Relaxed structures from a DFT study of MeSH adsorbed on bare Ru(0001)

They can include metastable forms and reference structures, such as a clean host or a free molecule. Learned potentials proposed many of the starting structures, and made any amorphous part.

A slab (CH4Ru64S), relaxed in r2SCAN+rVV10 with the first 32 atoms held:
70
Lattice="10.788 0 0 -5.394 9.3427 0 0 0 27" pbc="T T F"
Ru 0 1.557 5
Ru 2.697 1.557 5
Ru 5.394 1.557 5
Ru 8.091 1.557 5
Ru -1.349 3.893 5
Ru 1.349 3.893 5
Ru 4.045 3.893 5
Ru 6.743 3.893 5
Ru -2.697 6.229 5
Ru 0 6.229 5
Ru 2.697 6.229 5
Ru 5.394 6.229 5
Ru -4.045 8.564 5
Ru -1.349 8.564 5
Ru 1.349 8.564 5
Ru 4.045 8.564 5
Ru 1.349 0.779 7.126
Ru 4.045 0.779 7.126
Ru 6.743 0.779 7.126
Ru 9.44 0.779 7.126
Ru 0 3.114 7.126
Ru 2.697 3.114 7.126
Ru 5.394 3.114 7.126
Ru 8.091 3.114 7.126
Ru -1.349 5.45 7.126
Ru 1.349 5.45 7.126
Ru 4.045 5.45 7.126
Ru 6.743 5.45 7.126
Ru -2.697 7.786 7.126
Ru 0 7.786 7.126
Ru 2.697 7.786 7.126
Ru 5.394 7.786 7.126
Ru 0.01 1.552 9.245
Ru 8.097 1.554 9.239
Ru -1.338 3.886 9.239
Ru 4.055 3.887 9.244
Ru -2.686 6.224 9.247
Ru 0.007 6.225 9.245
Ru -4.036 8.559 9.24
Ru -1.338 8.558 9.247
Ru 1.36 8.56 9.239
Ru 4.055 8.557 9.243
Ru 5.405 1.55 9.255
Ru 2.706 1.552 9.252
Ru 1.357 3.888 9.252
Ru 6.754 3.888 9.252
Ru 2.706 6.225 9.253
Ru 5.403 6.225 9.25
Ru 1.379 0.781 11.29
Ru 4.051 0.771 11.298
Ru 6.723 0.783 11.293
Ru 0.024 3.133 11.291
Ru 2.698 3.11 11.298
Ru 5.404 3.11 11.298
Ru 8.08 3.132 11.288
Ru -1.344 5.44 11.298
Ru 1.349 5.451 11.298
Ru 4.052 5.452 11.298
Ru 6.751 5.451 11.298
Ru -2.695 7.785 11.298
Ru 0.009 7.787 11.297
Ru 2.695 7.754 11.294
Ru 5.407 7.758 11.29
Ru 9.457 0.779 11.363
S 9.269 0.751 13.709
H 0.872 0.827 14.121
H 9.32 2.05 14.084
H 5.565 8.543 14.307
C 0.033 0.259 14.526
H -0.072 0.413 15.6

A slab (CH4Ru64S), relaxed in r2SCAN+rVV10 with the first 32 atoms held:
70
Lattice="10.788 0 0 -5.394 9.3427 0 0 0 27" pbc="T T F"
Ru 0 1.557 5
Ru 2.697 1.557 5
Ru 5.394 1.557 5
Ru 8.091 1.557 5
Ru -1.349 3.893 5
Ru 1.349 3.893 5
Ru 4.045 3.893 5
Ru 6.743 3.893 5
Ru -2.697 6.229 5
Ru 0 6.229 5
Ru 2.697 6.229 5
Ru 5.394 6.229 5
Ru -4.045 8.564 5
Ru -1.349 8.564 5
Ru 1.349 8.564 5
Ru 4.045 8.564 5
Ru 1.349 0.779 7.126
Ru 4.045 0.779 7.126
Ru 6.743 0.779 7.126
Ru 9.44 0.779 7.126
Ru 0 3.114 7.126
Ru 2.697 3.114 7.126
Ru 5.394 3.114 7.126
Ru 8.091 3.114 7.126
Ru -1.349 5.45 7.126
Ru 1.349 5.45 7.126
Ru 4.045 5.45 7.126
Ru 6.743 5.45 7.126
Ru -2.697 7.786 7.126
Ru 0 7.786 7.126
Ru 2.697 7.786 7.126
Ru 5.394 7.786 7.126
Ru 8.1 1.548 9.247
Ru 0.008 1.55 9.218
Ru 2.705 1.552 9.248
Ru 4.06 3.891 9.247
Ru 6.745 3.892 9.247
Ru -2.69 6.224 9.243
Ru 0.008 6.223 9.248
Ru 2.706 6.226 9.245
Ru -1.34 8.561 9.243
Ru 1.356 8.56 9.243
Ru 4.047 8.559 9.248
Ru 5.403 1.553 9.25
Ru -1.333 3.892 9.256
Ru 1.35 3.894 9.253
Ru 5.404 6.216 9.253
Ru -4.035 8.559 9.251
Ru 1.407 0.745 11.338
Ru 9.388 0.741 11.343
Ru 4.057 0.776 11.292
Ru 6.74 0.776 11.293
Ru 2.752 3.13 11.287
Ru 5.397 3.104 11.293
Ru 8.049 3.127 11.287
Ru 4.043 5.444 11.292
Ru 6.758 5.446 11.294
Ru -1.363 5.468 11.314
Ru 1.373 5.47 11.313
Ru 5.399 7.737 11.288
Ru -2.682 7.779 11.29
Ru 0.002 7.794 11.295
Ru 2.693 7.779 11.293
Ru 0.008 3.148 11.389
H 0 4.667 12.4
S 0.007 1.496 12.974
C 0.026 1.614 14.788
H 0.93 2.147 15.074
H -0.866 2.159 15.092
H 0.023 0.602 15.188

A slab (CH4Ru64S), relaxed in rev-vdW-DF2 with the first 32 atoms held:
70
Lattice="10.8452 0 0 -5.4226 9.3922 0 0 0 27.1431" pbc="T T F"
Ru 0 1.565 5.026
Ru 2.711 1.565 5.026
Ru 5.423 1.565 5.026
Ru 8.134 1.565 5.026
Ru -1.356 3.914 5.026
Ru 1.356 3.914 5.026
Ru 4.066 3.914 5.026
Ru 6.779 3.914 5.026
Ru -2.711 6.262 5.026
Ru 0 6.262 5.026
Ru 2.711 6.262 5.026
Ru 5.423 6.262 5.026
Ru -4.066 8.609 5.026
Ru -1.356 8.609 5.026
Ru 1.356 8.609 5.026
Ru 4.066 8.609 5.026
Ru 1.356 0.783 7.164
Ru 4.066 0.783 7.164
Ru 6.779 0.783 7.164
Ru 9.49 0.783 7.164
Ru 0 3.131 7.164
Ru 2.711 3.131 7.164
Ru 5.423 3.131 7.164
Ru 8.134 3.131 7.164
Ru -1.356 5.479 7.164
Ru 1.356 5.479 7.164
Ru 4.066 5.479 7.164
Ru 6.779 5.479 7.164
Ru -2.711 7.827 7.164
Ru 0 7.827 7.164
Ru 2.711 7.827 7.164
Ru 5.423 7.827 7.164
Ru 0.007 1.562 9.289
Ru 2.727 1.563 9.294
Ru 5.43 1.559 9.303
Ru 8.132 1.561 9.292
Ru -1.348 3.904 9.294
Ru 1.364 3.904 9.293
Ru 4.072 3.91 9.296
Ru 6.788 3.911 9.297
Ru -2.705 6.26 9.294
Ru 0.007 6.261 9.293
Ru 2.719 6.261 9.294
Ru 5.43 6.255 9.293
Ru -4.057 8.605 9.288
Ru -1.349 8.606 9.292
Ru 1.364 8.606 9.292
Ru 4.071 8.607 9.288
Ru 5.425 7.767 11.341
Ru 1.374 0.788 11.417
Ru 4.084 0.775 11.357
Ru 6.769 0.775 11.358
Ru 9.479 0.792 11.419
Ru 2.726 3.142 11.355
Ru 5.427 3.13 11.358
Ru 8.129 3.139 11.353
Ru 0.006 3.191 11.351
Ru -1.354 5.477 11.354
Ru 1.359 5.478 11.353
Ru 4.067 5.479 11.355
Ru 6.787 5.481 11.357
Ru -2.699 7.814 11.354
Ru 0.002 7.828 11.36
Ru 2.706 7.813 11.357
S 0.004 0.781 13.299
H 0.004 1.869 14.136
H 5.421 7.934 14.138
C 5.427 8.914 14.636
H -4.506 9.038 15.233
H 4.52 9.045 15.239

A slab (CH4Ru64S), relaxed in vdW-DF2 with the first 32 atoms held:
70
Lattice="11.1785 0 0 -5.5893 9.6809 0 0 0 27.9774" pbc="T T F"
Ru 0 1.613 5.181
Ru 2.795 1.613 5.181
Ru 5.589 1.613 5.181
Ru 8.384 1.613 5.181
Ru -1.398 4.034 5.181
Ru 1.398 4.034 5.181
Ru 4.191 4.034 5.181
Ru 6.987 4.034 5.181
Ru -2.795 6.455 5.181
Ru 0 6.455 5.181
Ru 2.795 6.455 5.181
Ru 5.589 6.455 5.181
Ru -4.191 8.874 5.181
Ru -1.398 8.874 5.181
Ru 1.398 8.874 5.181
Ru 4.191 8.874 5.181
Ru 1.398 0.807 7.384
Ru 4.191 0.807 7.384
Ru 6.987 0.807 7.384
Ru 9.782 0.807 7.384
Ru 0 3.227 7.384
Ru 2.795 3.227 7.384
Ru 5.589 3.227 7.384
Ru 8.384 3.227 7.384
Ru -1.398 5.647 7.384
Ru 1.398 5.647 7.384
Ru 4.191 5.647 7.384
Ru 6.987 5.647 7.384
Ru -2.795 8.068 7.384
Ru 0 8.068 7.384
Ru 2.795 8.068 7.384
Ru 5.589 8.068 7.384
Ru 0.007 1.612 9.577
Ru 2.806 1.608 9.588
Ru 5.596 1.608 9.589
Ru 8.385 1.607 9.585
Ru -1.392 4.026 9.576
Ru 1.407 4.026 9.575
Ru 4.196 4.029 9.579
Ru 6.996 4.03 9.581
Ru 5.596 6.445 9.575
Ru -2.789 6.454 9.578
Ru 0.007 6.455 9.577
Ru 2.802 6.455 9.578
Ru -4.183 8.872 9.575
Ru -1.391 8.871 9.577
Ru 1.405 8.871 9.577
Ru 4.195 8.874 9.575
Ru 4.21 0.797 11.705
Ru 6.975 0.797 11.706
Ru 2.809 3.24 11.701
Ru 5.594 3.226 11.703
Ru 8.379 3.237 11.698
Ru 0.006 3.305 11.688
Ru -1.397 5.646 11.7
Ru 1.403 5.648 11.698
Ru 4.19 5.647 11.7
Ru 6.996 5.651 11.702
Ru 5.591 7.991 11.679
Ru -2.784 8.056 11.7
Ru 0.002 8.069 11.706
Ru 2.791 8.056 11.703
Ru 1.418 0.816 11.773
Ru 9.768 0.822 11.774
S 0.004 0.807 13.776
H 0.006 1.904 14.586
H 5.586 8.25 14.686
C 5.592 9.227 15.164
H -4.682 9.365 15.753
H 4.694 9.372 15.759

A slab (CH4Ru64S), relaxed in RPBE with the first 32 atoms held:
70
Lattice="10.939 0 0 -5.4695 9.4735 0 0 0 27.378" pbc="T T F"
Ru 0 1.579 5.07
Ru 2.735 1.579 5.07
Ru 5.47 1.579 5.07
Ru 8.204 1.579 5.07
Ru -1.368 3.947 5.07
Ru 1.368 3.947 5.07
Ru 4.102 3.947 5.07
Ru 6.837 3.947 5.07
Ru -2.735 6.316 5.07
Ru 0 6.316 5.07
Ru 2.735 6.316 5.07
Ru 5.469 6.316 5.07
Ru -4.102 8.684 5.07
Ru -1.368 8.684 5.07
Ru 1.368 8.684 5.07
Ru 4.102 8.684 5.07
Ru 1.368 0.79 7.226
Ru 4.102 0.79 7.226
Ru 6.837 0.79 7.226
Ru 9.572 0.79 7.226
Ru 0 3.158 7.226
Ru 2.735 3.158 7.226
Ru 5.469 3.158 7.226
Ru 8.204 3.158 7.226
Ru -1.368 5.526 7.226
Ru 1.368 5.526 7.226
Ru 4.102 5.526 7.226
Ru 6.837 5.526 7.226
Ru -2.735 7.895 7.226
Ru 0 7.895 7.226
Ru 2.735 7.895 7.226
Ru 5.47 7.895 7.226
Ru 0.007 1.575 9.371
Ru 2.748 1.575 9.378
Ru 5.478 1.573 9.384
Ru 8.205 1.573 9.376
Ru -1.36 3.939 9.374
Ru 1.377 3.938 9.373
Ru 4.108 3.944 9.376
Ru 6.847 3.945 9.378
Ru -2.728 6.314 9.374
Ru 0.007 6.315 9.373
Ru 2.743 6.315 9.374
Ru 5.477 6.308 9.374
Ru -4.092 8.68 9.369
Ru -1.359 8.681 9.372
Ru 1.376 8.681 9.372
Ru 4.107 8.682 9.369
Ru 0.007 3.223 11.441
Ru 2.75 3.17 11.448
Ru 8.198 3.168 11.446
Ru -1.365 5.525 11.447
Ru 1.371 5.526 11.445
Ru 4.103 5.527 11.448
Ru 5.472 7.833 11.432
Ru -2.722 7.882 11.447
Ru 2.73 7.881 11.449
Ru 1.381 0.795 11.523
Ru 4.122 0.781 11.451
Ru 6.825 0.781 11.452
Ru 9.566 0.799 11.524
Ru 5.474 3.157 11.451
Ru 6.846 5.529 11.45
Ru 0.003 7.896 11.453
S 0.003 0.815 13.431
H 0.003 1.931 14.224
H 5.463 8.092 14.418
C 5.469 9.098 14.851
H -4.56 9.26 15.442
H 4.564 9.27 15.445

A slab (CH4Ru64S), relaxed in rev-vdW-DF2 with the first 32 atoms held:
70
Lattice="10.8452 0 0 -5.4226 9.3922 0 0 0 27.1431" pbc="T T F"
Ru 0 1.565 5.026
Ru 2.711 1.565 5.026
Ru 5.423 1.565 5.026
Ru 8.134 1.565 5.026
Ru -1.356 3.914 5.026
Ru 1.356 3.914 5.026
Ru 4.066 3.914 5.026
Ru 6.779 3.914 5.026
Ru -2.711 6.262 5.026
Ru 0 6.262 5.026
Ru 2.711 6.262 5.026
Ru 5.423 6.262 5.026
Ru -4.066 8.609 5.026
Ru -1.356 8.609 5.026
Ru 1.356 8.609 5.026
Ru 4.066 8.609 5.026
Ru 1.356 0.783 7.164
Ru 4.066 0.783 7.164
Ru 6.779 0.783 7.164
Ru 9.49 0.783 7.164
Ru 0 3.131 7.164
Ru 2.711 3.131 7.164
Ru 5.423 3.131 7.164
Ru 8.134 3.131 7.164
Ru -1.356 5.479 7.164
Ru 1.356 5.479 7.164
Ru 4.066 5.479 7.164
Ru 6.779 5.479 7.164
Ru -2.711 7.827 7.164
Ru 0 7.827 7.164
Ru 2.711 7.827 7.164
Ru 5.423 7.827 7.164
Ru 0.007 1.559 9.268
Ru 2.718 1.561 9.296
Ru 5.431 1.561 9.298
Ru 8.14 1.559 9.295
Ru -1.344 3.913 9.304
Ru 1.357 3.915 9.301
Ru 4.078 3.911 9.294
Ru 6.781 3.912 9.293
Ru -2.706 6.258 9.291
Ru 0.007 6.258 9.295
Ru 2.719 6.26 9.293
Ru 5.431 6.252 9.3
Ru -4.058 8.605 9.3
Ru -1.348 8.606 9.291
Ru 1.362 8.605 9.291
Ru 4.068 8.605 9.297
Ru 2.765 3.148 11.35
Ru 8.09 3.144 11.35
Ru 5.426 7.778 11.35
Ru 1.415 0.748 11.398
Ru 9.435 0.745 11.401
Ru 4.077 0.78 11.353
Ru 6.774 0.779 11.355
Ru 5.425 3.121 11.354
Ru 0.006 3.163 11.442
Ru -1.37 5.498 11.375
Ru 1.378 5.499 11.374
Ru 4.063 5.473 11.353
Ru 6.792 5.475 11.355
Ru -2.697 7.82 11.352
Ru 0.001 7.837 11.357
Ru 2.706 7.821 11.355
H -0.001 4.7 12.464
S 0.005 1.505 13.041
C 0.017 1.617 14.87
H -0.888 2.156 15.174
H 0.923 2.162 15.163
H 0.023 0.595 15.267

A slab (CH4Ru64S), relaxed in vdW-DF2 with the first 32 atoms held:
70
Lattice="11.1785 0 0 -5.5893 9.6809 0 0 0 27.9774" pbc="T T F"
Ru 0 1.613 5.181
Ru 2.795 1.613 5.181
Ru 5.589 1.613 5.181
Ru 8.384 1.613 5.181
Ru -1.398 4.034 5.181
Ru 1.398 4.034 5.181
Ru 4.191 4.034 5.181
Ru 6.987 4.034 5.181
Ru -2.795 6.455 5.181
Ru 0 6.455 5.181
Ru 2.795 6.455 5.181
Ru 5.589 6.455 5.181
Ru -4.191 8.874 5.181
Ru -1.398 8.874 5.181
Ru 1.398 8.874 5.181
Ru 4.191 8.874 5.181
Ru 1.398 0.807 7.384
Ru 4.191 0.807 7.384
Ru 6.987 0.807 7.384
Ru 9.782 0.807 7.384
Ru 0 3.227 7.384
Ru 2.795 3.227 7.384
Ru 5.589 3.227 7.384
Ru 8.384 3.227 7.384
Ru -1.398 5.647 7.384
Ru 1.398 5.647 7.384
Ru 4.191 5.647 7.384
Ru 6.987 5.647 7.384
Ru -2.795 8.068 7.384
Ru 0 8.068 7.384
Ru 2.795 8.068 7.384
Ru 5.589 8.068 7.384
Ru 0.008 1.607 9.551
Ru 2.799 1.607 9.584
Ru 5.598 1.61 9.583
Ru 8.392 1.604 9.583
Ru -1.382 4.034 9.593
Ru 1.394 4.036 9.591
Ru 4.204 4.032 9.576
Ru 6.987 4.033 9.576
Ru 5.597 6.443 9.583
Ru -2.79 6.45 9.575
Ru 0.006 6.451 9.581
Ru 2.803 6.453 9.578
Ru -4.182 8.872 9.588
Ru -1.39 8.871 9.575
Ru 1.403 8.87 9.575
Ru 4.191 8.873 9.586
Ru 4.201 0.803 11.7
Ru 6.984 0.803 11.701
Ru 2.858 3.248 11.692
Ru 5.592 3.215 11.698
Ru 8.33 3.244 11.692
Ru 4.183 5.642 11.697
Ru 7.006 5.644 11.699
Ru -1.42 5.667 11.726
Ru 1.429 5.669 11.724
Ru 5.593 8.009 11.691
Ru -2.779 8.062 11.698
Ru 0 8.082 11.704
Ru 2.788 8.061 11.701
Ru 1.47 0.766 11.754
Ru 9.714 0.764 11.755
Ru 0.006 3.265 11.799
H -0.002 4.848 12.797
S 0.009 1.552 13.452
C 0.049 1.685 15.322
H -0.838 2.236 15.628
H 0.959 2.217 15.591
H 0.046 0.674 15.724

A slab (CH4Ru64S), relaxed in RPBE with the first 32 atoms held:
70
Lattice="10.939 0 0 -5.4695 9.4735 0 0 0 27.378" pbc="T T F"
Ru 0 1.579 5.07
Ru 2.735 1.579 5.07
Ru 5.47 1.579 5.07
Ru 8.204 1.579 5.07
Ru -1.368 3.947 5.07
Ru 1.368 3.947 5.07
Ru 4.102 3.947 5.07
Ru 6.837 3.947 5.07
Ru -2.735 6.316 5.07
Ru 0 6.316 5.07
Ru 2.735 6.316 5.07
Ru 5.469 6.316 5.07
Ru -4.102 8.684 5.07
Ru -1.368 8.684 5.07
Ru 1.368 8.684 5.07
Ru 4.102 8.684 5.07
Ru 1.368 0.79 7.226
Ru 4.102 0.79 7.226
Ru 6.837 0.79 7.226
Ru 9.572 0.79 7.226
Ru 0 3.158 7.226
Ru 2.735 3.158 7.226
Ru 5.469 3.158 7.226
Ru 8.204 3.158 7.226
Ru -1.368 5.526 7.226
Ru 1.368 5.526 7.226
Ru 4.102 5.526 7.226
Ru 6.837 5.526 7.226
Ru -2.735 7.895 7.226
Ru 0 7.895 7.226
Ru 2.735 7.895 7.226
Ru 5.47 7.895 7.226
Ru 0.007 1.573 9.346
Ru 2.741 1.574 9.378
Ru 5.478 1.575 9.379
Ru 8.212 1.571 9.377
Ru -1.353 3.946 9.386
Ru 1.368 3.949 9.384
Ru 4.114 3.945 9.375
Ru 6.839 3.946 9.375
Ru -2.729 6.312 9.372
Ru 0.007 6.312 9.376
Ru 2.743 6.314 9.374
Ru 5.478 6.305 9.381
Ru -4.092 8.68 9.381
Ru -1.36 8.681 9.372
Ru 1.374 8.68 9.371
Ru 4.103 8.68 9.379
Ru 4.114 0.786 11.447
Ru 6.832 0.786 11.448
Ru 5.472 3.148 11.447
Ru 2.792 3.176 11.442
Ru 8.158 3.172 11.442
Ru 4.099 5.521 11.446
Ru 6.851 5.522 11.448
Ru 5.473 7.844 11.442
Ru -2.719 7.888 11.446
Ru 2.729 7.888 11.448
Ru 1.421 0.758 11.495
Ru 9.523 0.755 11.498
Ru 0.006 3.188 11.547
Ru -1.38 5.546 11.469
Ru 1.389 5.547 11.469
Ru 0.001 7.905 11.451
H -0.002 4.738 12.548
S 0.005 1.517 13.159
C 0.015 1.606 15.006
H 0.933 2.121 15.31
H -0.875 2.165 15.318
H -0.008 0.58 15.39
